Relaxed point defects in Mg5Al2Se4Te4 (I-4m2)

Each is one defect in a periodic cell, named by the atoms that it adds and removes. Nearby atoms may have rearranged, and its site needn't be the most stable one. Unless it was free, the lattice is the bulk crystal's, which may come from another functional.

Mg in place of one Se atom (Al8Mg21Se15Te16, charge +2), relaxed in r2SCAN+rVV10:
60
Lattice="-8.7434 8.7434 0 8.7434 8.7434 0 0 8.7434 -11.7354" pbc="T T T"
Al 4.358 17.489 -11.583
Al -4.551 17.49 -11.198
Se -2.294 17.489 -10.381
Se 2.336 17.488 -10.389
Se 6.438 17.488 -10.266
Te 2.14 13.018 -10.211
Te -2.085 13.092 -10.203
Te -2.083 21.884 -10.205
Te 2.141 21.958 -10.211
Mg 2.546 10.511 -8.945
Mg -6.194 15.724 -8.949
Mg -2.332 15.531 -8.753
Mg 2.465 15.482 -8.777
Mg -2.336 19.446 -8.753
Mg 2.464 19.494 -8.778
Mg -2.313 10.819 -8.613
Mg 6.433 15.414 -8.613
Te 0.165 6.521 -7.379
Te 0.162 10.972 -7.379
Te 0.069 15.171 -7.348
Te 0.067 19.804 -7.35
Se 4.373 10.826 -7.204
Se -4.369 15.406 -7.206
Se -4.343 10.854 -7.114
Se 4.402 15.38 -7.115
Al -4.379 17.487 -6.067
Al 4.432 17.489 -6.027
Mg 0.06 17.488 -5.917
Mg 0.039 8.746 -5.81
Al 0.115 4.405 -5.673
Al 0.113 13.085 -5.67
Se -2.004 13.04 -4.576
Se 6.742 13.194 -4.577
Se -6.554 13.128 -4.524
Se 2.19 13.102 -4.523
Te -2.239 17.489 -4.434
Te 2.312 17.487 -4.387
Te -2.244 8.744 -4.326
Te 2.323 8.745 -4.321
Mg 6.739 11.163 -3.075
Mg -2.002 15.071 -3.074
Mg -6.608 11.125 -2.972
Mg 2.135 15.106 -2.971
Mg 2.006 6.341 -2.9
Mg 2.004 11.148 -2.898
Mg -1.972 6.371 -2.848
Mg -1.972 11.118 -2.849
Te 4.447 6.655 -1.479
Te 4.446 10.836 -1.479
Se 0.022 2.255 -1.378
Se 0.022 15.234 -1.378
Se 0.041 6.383 -1.257
Te -4.385 6.733 -1.348
Te -4.383 10.759 -1.35
Se 0.039 11.103 -1.255
Mg 8.325 8.746 -0.23
Al 0.026 4.36 -0.06
Al 0.028 13.128 -0.062
Mg -4.345 4.38 -0.003
Mg -4.345 13.112 -0.003

Mg in place of one Se atom (Al8Mg21Se15Te16, charge +4), relaxed in r2SCAN+rVV10:
60
Lattice="-8.7434 8.7434 0 8.7434 8.7434 0 0 8.7434 -11.7354" pbc="T T T"
Mg 4.376 13.127 -11.675
Al 4.254 17.496 -11.674
Mg -4.341 13.091 -11.62
Se 2.166 17.519 -10.607
Se -2.068 17.473 -10.469
Se 6.347 17.484 -10.373
Te -2.049 21.832 -10.275
Te -2.021 13.053 -10.237
Te 2.199 12.905 -10.094
Te 2.182 21.984 -10.076
Mg 2.29 15.522 -9.068
Mg -2.373 15.474 -8.877
Mg 2.398 19.401 -8.911
Mg -2.381 19.452 -8.854
Mg 6.312 15.375 -8.815
Mg -2.257 10.779 -8.669
Te 0.197 11.05 -7.366
Mg -6.251 14.257 -7.368
Te 0.004 15.184 -7.41
Te 0.002 19.755 -7.415
Te -0.087 6.495 -7.343
Se -4.365 10.682 -7.261
Se 4.229 15.261 -7.334
Se 4.555 10.809 -7.117
Mg 2.787 12.61 -7.112
Se -4.102 15.455 -7.031
Al 4.388 17.355 -6.101
Mg 0.047 8.795 -5.856
Al -4.316 17.535 -5.928
Mg -0.045 17.472 -5.943
Al -0.231 13.085 -5.754
Al 8.505 13.098 -5.765
Se -6.769 13.17 -4.766
Se -2.27 13.064 -4.597
Se 1.933 13.109 -4.617
Se 6.486 13.112 -4.571
Te 2.284 17.452 -4.494
Te -2.272 8.692 -4.397
Te 2.307 8.733 -4.339
Te -2.176 17.489 -4.253
Mg -6.637 11.111 -3.197
Mg 2.082 15.148 -3.057
Mg -1.844 6.287 -2.971
Mg 2.031 6.323 -2.975
Mg -1.875 11.143 -2.995
Mg 6.76 11.192 -2.983
Mg -2.008 15.009 -3.023
Mg 2.028 11.117 -2.943
Te -4.335 10.902 -1.571
Te -4.313 6.56 -1.53
Te 4.409 6.609 -1.499
Te 4.413 10.892 -1.491
Se 0.128 2.269 -1.425
Se 0.069 15.181 -1.39
Se 0.102 6.308 -1.308
Se 0.074 11.129 -1.316
Mg 8.148 8.737 -0.441
Al -3.69 8.744 -0.343
Al 0.133 4.326 -0.025
Al 0.108 13.108 -0.029

Mg in place of one Se atom (Al8Mg21Se15Te16, charge -2), loosely relaxed in r2SCAN+rVV10:
60
Lattice="-8.7434 8.7434 0 8.7434 8.7434 0 0 8.7434 -11.7354" pbc="T T T"
Mg -4.39 21.654 -11.676
Al 4.368 17.437 -11.547
Mg 0.447 8.843 -11.056
Al -4.408 17.805 -10.724
Se 2.29 17.527 -10.41
Se -1.938 17.569 -10.356
Se 6.482 17.483 -10.332
Te -2.137 13.111 -10.239
Te 2.048 13.164 -10.23
Te -2.077 21.878 -10.231
Te 2.15 21.953 -10.241
Mg -6.257 16.08 -9.459
Mg 2.806 10.644 -8.919
Mg -2.422 15.624 -8.87
Mg 2.347 15.544 -8.792
Mg -2.653 19.441 -8.802
Mg 2.39 19.53 -8.806
Mg -2.283 10.762 -8.702
Mg 6.474 15.455 -8.684
Te 0.19 6.41 -7.418
Te 0.176 11.024 -7.4
Se -4.541 15.694 -7.423
Te -0.026 19.755 -7.409
Te -0.051 15.157 -7.344
Se -4.345 10.83 -7.192
Se 4.374 15.412 -7.211
Se 4.421 11.031 -6.833
Al 4.41 17.487 -6.053
Mg 0.072 8.7 -5.969
Al 4.353 8.844 -6.015
Mg 0.001 17.48 -5.933
Al -8.618 13.075 -5.719
Al -0.025 13.053 -5.653
Se 6.785 13.023 -4.581
Se -6.546 13.039 -4.518
Se -2.115 13.07 -4.488
Se 2.068 13.089 -4.53
Te -2.209 8.725 -4.433
Te -2.247 17.392 -4.369
Te 2.277 17.459 -4.42
Te 2.264 8.696 -4.314
Mg -2.025 6.254 -2.998
Mg 6.788 11.057 -2.971
Mg 2.028 6.265 -2.918
Mg -6.638 11.077 -2.896
Mg -2.045 11.089 -2.856
Mg 1.984 11.126 -2.92
Mg -1.968 15.039 -2.887
Mg 2.139 15.05 -2.919
Te -4.287 6.587 -1.552
Te 4.413 10.756 -1.497
Se -0.005 6.367 -1.386
Te 4.401 6.543 -1.404
Te -4.377 10.634 -1.378
Se 0.042 2.206 -1.262
Se 0.007 11.099 -1.303
Se 0.063 15.256 -1.311
Al -0.013 4.378 -0.119
Al 0.052 13.148 -0.108
Mg 4.369 13.112 -0.113

Mg in place of one Se atom (Al8Mg21Se15Te16, charge -4), loosely relaxed in r2SCAN+rVV10:
60
Lattice="-8.7434 8.7434 0 8.7434 8.7434 0 0 8.7434 -11.7354" pbc="T T T"
Al 4.379 17.493 -11.529
Mg -7.365 17.496 -11.185
Al -4.581 17.48 -10.632
Se -1.952 17.485 -10.381
Se 2.274 17.485 -10.432
Se 6.509 17.489 -10.416
Te -2.127 13.145 -10.243
Te 2.078 13.084 -10.221
Te -2.131 21.826 -10.244
Te 2.073 21.883 -10.222
Mg -2.822 15.648 -8.927
Mg -2.79 19.323 -8.914
Mg 2.709 10.303 -8.823
Mg -2.268 10.745 -8.786
Mg 2.312 15.492 -8.821
Mg 6.471 15.486 -8.791
Mg -6.045 15.917 -8.828
Mg 2.315 19.478 -8.822
Te 0.144 6.399 -7.403
Te 0.151 11.091 -7.401
Te -0.112 15.237 -7.428
Te -0.105 19.739 -7.421
Se -4.356 10.811 -7.269
Se 4.387 15.42 -7.271
Se 4.45 10.887 -6.828
Se -4.302 15.342 -6.825
Al 4.411 17.487 -6.097
Mg 0.134 8.745 -6.046
Al -4.302 17.486 -5.881
Mg -0.013 17.485 -5.931
Al -0.007 4.325 -5.73
Al 0 13.171 -5.733
Se -6.66 13.089 -4.566
Se -2.078 13.135 -4.576
Se 6.659 13.102 -4.571
Se 2.089 13.15 -4.562
Te -2.183 8.742 -4.507
Te 2.29 17.487 -4.443
Te 2.251 8.746 -4.292
Te -2.158 17.49 -4.22
Mg -2.029 6.322 -2.972
Mg -2.031 11.168 -2.982
Mg 1.988 6.304 -2.942
Mg -6.628 11.15 -2.922
Mg 1.988 11.19 -2.942
Mg 6.767 11.202 -2.895
Mg -1.975 15.032 -2.897
Mg 2.117 15.088 -2.914
Te 4.379 6.637 -1.452
Te -4.307 6.686 -1.531
Te -4.31 10.821 -1.542
Se -0.005 6.458 -1.369
Te 4.379 10.867 -1.448
Se -0.01 11.029 -1.375
Se 0.049 2.339 -1.318
Se 0.045 15.145 -1.318
Al 0.014 4.435 -0.129
Al 0.01 13.049 -0.131
Mg -4.412 4.498 -0.03
Mg -4.412 13.007 -0.036

Mg in place of one Se atom (Al8Mg21Se15Te16, charge +1, atomic moments summing to 0.3 μB), relaxed in r2SCAN+rVV10:
60
Lattice="-8.7434 8.7434 0 8.7434 8.7434 0 0 8.7434 -11.7354" pbc="T T T"
Mg -4.343 13.125 -11.731
Mg -4.342 21.853 -11.731
Al 4.397 17.489 -11.555
Mg 0.155 8.745 -11.359
Al -4.37 17.49 -11.241
Se -2.11 17.489 -10.414
Se 2.35 17.486 -10.381
Se 6.474 17.488 -10.27
Te 2.129 12.997 -10.218
Te -2.074 13.083 -10.211
Te -2.072 21.894 -10.213
Te 2.128 21.979 -10.216
Mg 2.381 10.371 -9.111
Mg -6.365 15.861 -9.11
Mg -2.352 15.538 -8.795
Mg 2.443 15.468 -8.782
Mg -2.353 19.441 -8.795
Mg 2.442 19.506 -8.783
Mg -2.326 10.789 -8.626
Mg 6.418 15.444 -8.626
Se 4.26 10.779 -7.367
Te 0.128 11.016 -7.35
Te 0.043 15.179 -7.353
Se -4.483 15.457 -7.368
Te 0.042 19.797 -7.353
Te 0.125 6.473 -7.347
Se -4.361 10.852 -7.118
Se 4.384 15.383 -7.117
Al -4.433 17.489 -6.156
Al 4.409 17.489 -6.023
Mg 0.04 17.488 -5.909
Mg 0.02 8.744 -5.848
Al 0.088 13.109 -5.652
Al 0.087 4.379 -5.65
Se -6.575 13.1 -4.504
Se -2.011 13.125 -4.527
Se 2.169 13.132 -4.504
Se 6.73 13.108 -4.526
Te -2.301 17.488 -4.489
Te 2.309 8.745 -4.354
Te 2.293 17.489 -4.37
Te -2.25 8.743 -4.336
Mg 6.774 11.082 -2.992
Mg -1.97 15.151 -2.992
Mg -1.969 6.337 -2.882
Mg 2.011 6.341 -2.913
Mg -6.641 11.117 -2.914
Mg 2.011 11.149 -2.912
Mg -1.968 11.152 -2.884
Mg 2.102 15.116 -2.915
Te 4.433 6.663 -1.465
Te 4.433 10.828 -1.467
Te -4.341 6.71 -1.384
Te -4.34 10.781 -1.386
Se 0.042 2.166 -1.287
Se 0.037 6.359 -1.282
Se 0.037 11.13 -1.282
Se 0.042 15.323 -1.289
Al 0.036 4.32 -0.096
Al 0.037 13.17 -0.097

Mg in place of one Se atom (Al8Mg21Se15Te16, charge +3, atomic moments summing to 0.3 μB), relaxed in r2SCAN+rVV10:
60
Lattice="-8.7434 8.7434 0 8.7434 8.7434 0 0 8.7434 -11.7354" pbc="T T T"
Mg 4.367 13.101 -11.683
Al 4.278 17.492 -11.661
Mg -4.351 13.122 -11.64
Se 2.17 17.508 -10.636
Se -1.805 17.463 -10.355
Se 6.36 17.481 -10.336
Te -2.066 21.848 -10.253
Te -2.048 13.058 -10.219
Te 2.169 12.936 -10.107
Te 2.166 21.992 -10.086
Mg 2.264 15.53 -9.074
Mg 2.349 19.41 -8.968
Mg -2.379 15.505 -8.874
Mg -2.368 19.425 -8.869
Mg 6.344 15.373 -8.758
Mg -2.276 10.798 -8.646
Te 0.006 15.177 -7.389
Te -0.001 19.778 -7.396
Te -0.026 6.49 -7.321
Se -4.429 10.725 -7.294
Se 4.401 10.696 -7.307
Te 0.182 11.052 -7.348
Mg -6.216 14.081 -7.28
Se 4.21 15.286 -7.345
Mg 2.8 12.64 -7.093
Se -4.132 15.422 -7.047
Al 4.34 17.393 -6.118
Al -4.365 17.511 -5.972
Mg -0.05 17.478 -5.946
Mg 0.025 8.794 -5.838
Al -0.207 13.09 -5.736
Al 8.504 13.106 -5.742
Se -6.785 13.155 -4.707
Se -2.254 13.072 -4.603
Se 1.954 13.109 -4.594
Se 6.455 13.092 -4.609
Te 2.261 17.462 -4.477
Te -2.33 8.701 -4.442
Te 2.293 8.735 -4.331
Te -2.223 17.501 -4.306
Mg -6.582 11.102 -3.109
Mg -1.985 6.279 -2.979
Mg -1.985 11.147 -2.971
Mg 6.735 11.187 -2.996
Mg -2.029 15.03 -3.039
Mg 2.142 15.152 -3.011
Mg 2.002 6.336 -2.941
Mg 2.009 11.116 -2.916
Te -4.326 6.597 -1.459
Te 4.402 6.611 -1.487
Te -4.347 10.875 -1.491
Te 4.408 10.888 -1.475
Se 0.092 2.27 -1.425
Se 0.048 15.199 -1.407
Se 0.017 6.295 -1.346
Se 0.022 11.155 -1.329
Al -2.903 8.745 -0.704
Mg 8.175 8.742 -0.399
Al 0.094 4.333 -0.025
Al 0.081 13.129 -0.028

Mg in place of one Se atom (Al8Mg21Se15Te16, charge -1, atomic moments summing to 0.3 μB), loosely relaxed in r2SCAN+rVV10:
60
Lattice="-8.7434 8.7434 0 8.7434 8.7434 0 0 8.7434 -11.7354" pbc="T T T"
Al 4.364 17.477 -11.545
Mg 0.312 8.684 -11.15
Al -4.373 17.733 -10.894
Se -1.96 17.547 -10.378
Se 2.29 17.509 -10.405
Se 6.454 17.475 -10.296
Te -2.107 13.085 -10.22
Te 2.105 13.081 -10.235
Te -2.085 21.878 -10.228
Te 2.124 21.961 -10.222
Mg -6.404 16.058 -9.36
Mg 2.688 10.484 -9.06
Mg -2.374 15.59 -8.85
Mg 2.394 15.503 -8.809
Mg -2.442 19.441 -8.766
Mg 2.413 19.52 -8.803
Mg -2.285 10.765 -8.655
Mg 6.445 15.439 -8.648
Se -4.55 15.627 -7.479
Te 0.147 6.412 -7.367
Te 0.191 11.016 -7.388
Te 0.006 15.165 -7.356
Te 0.023 19.777 -7.347
Se -4.351 10.826 -7.16
Se 4.366 15.391 -7.17
Se 4.371 10.954 -7.074
Al -4.414 17.555 -6.113
Al 4.403 17.478 -6.035
Mg 0.041 8.713 -5.929
Mg 0.029 17.471 -5.913
Al 0.059 13.073 -5.666
Al 0.067 4.366 -5.649
Se -2.053 13.091 -4.551
Se 6.715 13.043 -4.521
Se -6.595 13.066 -4.484
Se 2.136 13.123 -4.506
Te -2.228 8.709 -4.394
Te 2.283 8.72 -4.351
Te -2.28 17.431 -4.445
Te 2.287 17.461 -4.383
Mg 6.792 11.045 -2.958
Mg -1.975 15.077 -2.967
Mg -2.06 6.278 -2.9
Mg 1.992 6.313 -2.91
Mg -6.637 11.085 -2.884
Mg -1.995 11.12 -2.915
Mg 2.006 11.135 -2.927
Mg 2.151 15.083 -2.875
Te 4.41 6.636 -1.456
Te 4.421 10.808 -1.473
Te -4.319 6.726 -1.38
Te -4.319 10.751 -1.422
Se 0.048 2.145 -1.253
Se -0.009 6.335 -1.326
Se 0.021 11.105 -1.317
Se 0.027 15.263 -1.319
Al 0.011 4.314 -0.104
Al 0.042 13.143 -0.109
Mg 4.374 13.148 -0.051
Mg -4.36 13.045 -0.01

Mg in place of one Se atom (Al8Mg21Se15Te16, charge -3, atomic moments summing to 0.3 μB), relaxed in r2SCAN+rVV10:
60
Lattice="-8.7434 8.7434 0 8.7434 8.7434 0 0 8.7434 -11.7354" pbc="T T T"
Al 4.396 17.493 -11.528
Mg -7.629 17.472 -11.058
Al -4.546 17.466 -10.59
Se -1.961 17.483 -10.353
Se 2.292 17.485 -10.426
Se 6.53 17.489 -10.404
Te -2.124 13.127 -10.249
Te 2.086 13.102 -10.231
Te -2.127 21.843 -10.25
Te 2.079 21.863 -10.228
Mg 2.697 10.401 -8.975
Mg -6.041 15.808 -8.953
Mg -2.674 15.601 -8.87
Mg -2.65 19.368 -8.867
Mg -2.275 10.749 -8.767
Mg 2.338 15.497 -8.815
Mg 6.466 15.483 -8.771
Mg 2.334 19.472 -8.812
Te 0.152 6.422 -7.407
Te 0.156 11.069 -7.409
Te -0.081 15.209 -7.404
Te -0.082 19.768 -7.394
Se -4.356 10.81 -7.252
Se 4.389 15.422 -7.252
Se 4.396 10.866 -6.939
Se -4.343 15.355 -6.913
Al 4.406 17.488 -6.078
Mg 0.091 8.746 -6.003
Al -4.338 17.487 -5.937
Mg -0.013 17.485 -5.936
Al 0.003 4.366 -5.718
Al 0.017 13.131 -5.725
Se -6.663 13.112 -4.554
Se -2.058 13.15 -4.57
Se 2.09 13.128 -4.55
Se 6.671 13.091 -4.561
Te -2.202 8.746 -4.468
Te 2.277 17.489 -4.433
Te 2.247 8.747 -4.309
Te -2.192 17.493 -4.285
Mg -2.052 6.327 -2.96
Mg -2.048 11.171 -2.97
Mg 1.985 6.321 -2.922
Mg -6.629 11.155 -2.932
Mg 1.988 11.173 -2.922
Mg 6.784 11.17 -2.906
Mg -1.96 15.069 -2.912
Mg 2.115 15.085 -2.927
Te 4.393 6.647 -1.452
Te -4.332 6.71 -1.521
Te -4.33 10.807 -1.538
Se -0.022 6.433 -1.363
Te 4.392 10.861 -1.445
Se -0.023 11.056 -1.368
Se 0.058 2.302 -1.313
Se 0.055 15.184 -1.313
Al 0.015 4.409 -0.133
Mg -4.405 13.012 -0.05
Al 0.011 13.076 -0.133
Mg -4.407 4.497 -0.037

Mg in place of one Te atom (Al8Mg21Se16Te15, charge +4), loosely relaxed in r2SCAN+rVV10:
60
Lattice="-8.7434 8.7434 0 8.7434 8.7434 0 0 8.7434 -11.7354" pbc="T T T"
Mg -4.442 13.249 -11.715
Mg -4.443 21.73 -11.713
Al -4.402 17.488 -11.546
Al 4.32 17.487 -11.348
Se -6.519 17.487 -10.487
Se 2.204 17.487 -10.373
Se 6.477 17.486 -10.442
Te -2.192 12.963 -10.256
Te 2.03 13.133 -10.268
Se -2.343 17.486 -10.344
Te 2.032 21.841 -10.271
Te -2.191 22.01 -10.254
Mg 2.408 10.701 -8.897
Mg -2.351 15.372 -8.912
Mg -6.336 15.528 -8.898
Mg -2.353 19.599 -8.912
Mg 2.439 15.49 -8.769
Mg 2.439 19.484 -8.769
Mg -2.383 10.651 -8.721
Mg 6.361 15.578 -8.72
Te -0.009 15.133 -7.4
Te -0.011 19.841 -7.404
Te 0.099 6.468 -7.327
Te 0.098 11.021 -7.328
Se 4.385 10.909 -7.212
Se -4.358 15.317 -7.214
Se -4.351 10.848 -7.13
Se 4.392 15.382 -7.129
Al -3.78 17.485 -6.773
Mg 0.228 17.488 -6.124
Mg -0.316 8.744 -6.015
Al 4.385 17.487 -6.049
Al -0.003 4.378 -5.656
Al -0.004 13.108 -5.655
Se -2.135 13.074 -4.621
Se 6.61 13.155 -4.622
Te -2.182 17.485 -4.584
Se -6.629 13.12 -4.548
Se 2.114 13.112 -4.549
Te 2.274 17.487 -4.409
Te -2.313 8.743 -4.284
Mg 4.298 8.747 -3.196
Mg -6.789 11.075 -2.968
Mg 6.84 11.26 -2.993
Mg -1.905 14.969 -2.993
Mg 1.952 15.156 -2.969
Mg -2.018 6.317 -2.929
Mg -2.016 11.169 -2.929
Mg 1.744 5.757 -2.522
Mg 1.748 11.732 -2.521
Te -4.407 6.682 -1.522
Te 4.28 6.675 -1.52
Te -4.406 10.81 -1.521
Te 4.282 10.813 -1.515
Se -0.024 2.269 -1.333
Se -0.025 15.217 -1.333
Se -0.171 6.484 -1.156
Se -0.168 11.002 -1.158
Al -0.109 4.323 -0.138
Al -0.109 13.162 -0.138

Mg in place of one Te atom (Al8Mg21Se16Te15, charge -2), relaxed in r2SCAN+rVV10:
60
Lattice="-8.7434 8.7434 0 8.7434 8.7434 0 0 8.7434 -11.7354" pbc="T T T"
Al -4.368 17.486 -11.565
Al 4.431 17.483 -11.555
Se -2.236 17.485 -10.532
Se -6.444 17.485 -10.423
Se 2.337 17.485 -10.425
Se 6.494 17.485 -10.371
Te -2.177 12.969 -10.213
Te 2.084 13.07 -10.248
Te 2.086 21.906 -10.244
Te -2.173 22.006 -10.205
Mg -2.385 15.495 -8.925
Mg -2.382 19.476 -8.926
Mg 2.415 10.704 -8.759
Mg -6.33 15.527 -8.753
Mg 2.441 15.489 -8.823
Mg 2.442 19.482 -8.824
Mg -2.291 10.648 -8.643
Mg 6.456 15.584 -8.637
Te 0.005 15.194 -7.454
Te 0.007 19.777 -7.454
Se 4.459 10.84 -7.288
Se -4.285 15.395 -7.283
Se -4.363 10.823 -7.163
Te 0.104 10.843 -7.156
Se 4.38 15.409 -7.162
Te 0.106 6.643 -7.147
Al 4.212 8.748 -6.055
Mg 0.063 17.485 -5.954
Al 4.405 17.488 -6.01
Al 0.047 4.372 -5.73
Al 0.047 13.111 -5.734
Mg 0.594 8.751 -4.988
Se -6.634 12.946 -4.581
Se 6.716 13.104 -4.55
Se 2.11 13.292 -4.586
Se -2.025 13.123 -4.55
Te -2.233 8.744 -4.401
Te -2.153 17.49 -4.447
Te 2.284 17.488 -4.385
Mg 3.014 8.748 -3.634
Mg 1.482 6.334 -3.272
Mg 1.474 11.163 -3.279
Mg -1.918 6.382 -2.96
Mg -1.912 11.103 -2.958
Mg 6.792 11.089 -2.964
Mg -1.951 15.141 -2.966
Mg -6.814 11.088 -2.887
Mg 1.928 15.146 -2.888
Te 4.286 6.725 -1.616
Te 4.282 10.749 -1.621
Te -4.365 6.633 -1.501
Te -4.363 10.851 -1.504
Se -0.036 2.16 -1.274
Se -0.036 15.327 -1.274
Se -0.073 6.313 -1.192
Se -0.068 11.176 -1.189
Al -0.067 4.236 -0.128
Mg 4.325 4.437 -0.072
Mg 4.319 13.042 -0.079
Al -0.066 13.252 -0.124

Mg in place of one Te atom (Al8Mg21Se16Te15, charge -1, atomic moments summing to 0.3 μB), relaxed in r2SCAN+rVV10:
60
Lattice="-8.7434 8.7434 0 8.7434 8.7434 0 0 8.7434 -11.7354" pbc="T T T"
Al -4.383 17.487 -11.545
Al 4.388 17.486 -11.549
Se -2.248 17.486 -10.521
Se -6.462 17.486 -10.414
Se 2.309 17.486 -10.411
Se 6.473 17.485 -10.409
Te 2.063 13.091 -10.258
Te 2.064 21.882 -10.259
Te -2.163 12.97 -10.227
Te -2.161 22.006 -10.225
Mg -2.362 15.487 -8.925
Mg -2.362 19.486 -8.926
Mg 2.423 10.716 -8.774
Mg -6.322 15.513 -8.772
Mg 2.45 15.493 -8.801
Mg 2.453 19.48 -8.803
Mg -2.281 10.638 -8.66
Mg 6.462 15.592 -8.657
Te 0.018 15.179 -7.424
Te 0.019 19.794 -7.429
Se 4.47 10.861 -7.303
Se -4.274 15.371 -7.302
Se -4.334 10.825 -7.159
Se 4.407 15.404 -7.158
Te 0.125 6.649 -7.135
Te 0.125 10.837 -7.137
Al -4.48 17.489 -6.136
Mg 0.091 17.488 -5.95
Al 4.449 17.487 -6.011
Al 0.034 4.385 -5.712
Al 0.033 13.099 -5.712
Mg 0.638 8.745 -5.098
Se -2.054 13.114 -4.562
Se 6.689 13.113 -4.562
Se -6.65 13.044 -4.536
Se 2.093 13.188 -4.537
Te -2.149 17.489 -4.461
Te -2.176 8.744 -4.389
Te 2.319 17.488 -4.391
Mg 3.169 8.744 -3.69
Mg 1.538 6.353 -3.105
Mg 1.536 11.137 -3.108
Mg 6.789 11.098 -2.991
Mg -1.954 15.133 -2.994
Mg -2.01 6.365 -2.945
Mg -6.818 11.1 -2.913
Mg -2.009 11.121 -2.942
Mg 1.924 15.132 -2.915
Te 4.256 6.733 -1.641
Te 4.254 10.751 -1.641
Te -4.405 6.637 -1.485
Te -4.405 10.851 -1.484
Se -0.043 2.189 -1.301
Se -0.045 15.298 -1.302
Se -0.136 6.368 -1.198
Se -0.134 11.119 -1.196
Al -0.07 4.261 -0.156
Al -0.07 13.226 -0.156
Mg 4.315 4.436 -0.062
Mg 4.315 13.05 -0.064

Al in place of one Se atom (Al9Mg20Se15Te16, charge +3), relaxed in r2SCAN+rVV10:
60
Lattice="-8.7434 8.7434 0 8.7434 8.7434 0 0 8.7434 -11.7354" pbc="T T T"
Mg 4.32 13.098 -11.715
Al 4.31 17.519 -11.585
Al -6.571 15.881 -11.527
Se -2.478 17.449 -10.582
Se 6.438 17.506 -10.532
Se 2.197 17.592 -10.5
Te -2.058 21.899 -10.356
Te -2.075 13.144 -10.311
Te 2.149 22.236 -10.167
Te 2.147 13.076 -10.09
Mg -2.451 19.451 -9.012
Mg -2.429 10.744 -8.943
Mg -2.438 15.526 -8.918
Mg 6.281 15.548 -8.92
Mg 2.335 15.606 -8.901
Mg 2.422 19.378 -8.753
Te -0.051 19.823 -7.511
Te -0.113 6.47 -7.367
Te -0.154 11.066 -7.35
Mg 2.446 12.012 -7.429
Te -0.069 15.238 -7.412
Se 4.333 15.483 -7.272
Se -4.334 10.944 -7.227
Se 4.607 10.809 -7.126
Mg -6.27 14.241 -7.094
Se -4.095 15.401 -7.004
Al 4.412 17.56 -6.109
Al -4.274 17.511 -5.952
Mg -0.053 17.544 -5.98
Mg -0.021 8.773 -5.888
Al 8.417 13.109 -5.759
Al -0.287 13.155 -5.73
Se 1.969 12.985 -4.85
Se -6.875 13.178 -4.713
Se 6.455 13.086 -4.497
Te 2.266 17.554 -4.525
Te 2.29 8.732 -4.437
Te -2.288 8.765 -4.366
Se -2.148 13.22 -4.302
Te -2.173 17.588 -4.283
Mg 2.179 15.05 -3.372
Mg -1.797 6.333 -3.004
Mg 2 6.386 -2.953
Mg 1.976 11.114 -3.02
Mg -6.791 11.159 -3.046
Mg -1.96 11.125 -2.85
Mg 6.803 11.201 -2.808
Mg -1.969 15.274 -2.824
Te -4.337 6.542 -1.708
Te 4.353 6.648 -1.467
Te 4.322 10.848 -1.528
Te -4.46 10.855 -1.545
Se 0.377 15.129 -1.385
Se 0.107 2.311 -1.297
Se 0.08 6.466 -1.288
Se 0.085 10.982 -1.3
Al 0.077 13.023 -0.157
Al 0.093 4.383 -0.133
Al -4.522 8.708 -0.019
Mg 4.403 13.089 -0.044

Al in place of one Se atom (Al9Mg20Se15Te16, charge +5), relaxed in r2SCAN+rVV10:
60
Lattice="-8.7434 8.7434 0 8.7434 8.7434 0 0 8.7434 -11.7354" pbc="T T T"
Al 0.153 13.088 -11.652
Al 0.154 21.896 -11.652
Mg -4.359 13.11 -11.584
Mg 4.384 13.131 -11.577
Se 6.51 17.491 -10.764
Se 2.21 17.489 -10.609
Se -2.083 17.484 -10.473
Te -2.023 13.126 -10.213
Te -2.022 21.854 -10.21
Te 2.212 12.992 -9.985
Te 2.216 21.994 -9.989
Mg -2.238 10.739 -8.899
Mg 6.517 15.502 -8.901
Mg 2.387 15.601 -8.92
Mg 2.383 19.383 -8.931
Mg -2.338 15.535 -8.833
Mg -2.34 19.438 -8.84
Se -4.287 10.793 -7.389
Se 4.468 15.453 -7.39
Te 0.082 6.495 -7.345
Te 0.069 10.987 -7.341
Te -0.005 15.282 -7.327
Te -0.007 19.691 -7.335
Mg 2.608 12.214 -7.21
Mg -6.122 13.99 -7.196
Se 4.69 10.801 -6.932
Se -4.05 15.42 -6.925
Al 3.944 8.739 -6.247
Al 4.519 17.493 -6.165
Mg 0.018 8.738 -5.794
Al -0.254 13.114 -5.782
Al 8.486 13.115 -5.787
Mg -0.029 17.489 -5.704
Se -6.8 13.102 -4.725
Se 1.95 13.122 -4.733
Se -2.282 13.045 -4.6
Se 6.457 13.187 -4.607
Te 2.429 17.488 -4.533
Te -2.256 8.748 -4.334
Te 2.29 8.741 -4.263
Te -1.91 17.493 -3.651
Mg -6.625 11.059 -3.134
Mg 2.113 15.168 -3.144
Mg -1.888 6.33 -2.955
Mg 2.01 6.255 -2.976
Mg 2.014 11.23 -2.979
Mg -1.883 11.163 -2.944
Mg 6.756 11.412 -2.888
Mg -1.995 14.83 -2.89
Te 4.356 6.531 -1.505
Te -4.35 6.557 -1.511
Te -4.346 10.936 -1.501
Te 4.36 10.963 -1.507
Se 0.13 2.257 -1.34
Se 0.093 6.245 -1.312
Se 0.102 11.25 -1.31
Se 0.129 15.235 -1.344
Al 7.854 8.746 -1.136
Al -3.736 8.743 -0.325
Al 4.238 8.748 -0.048
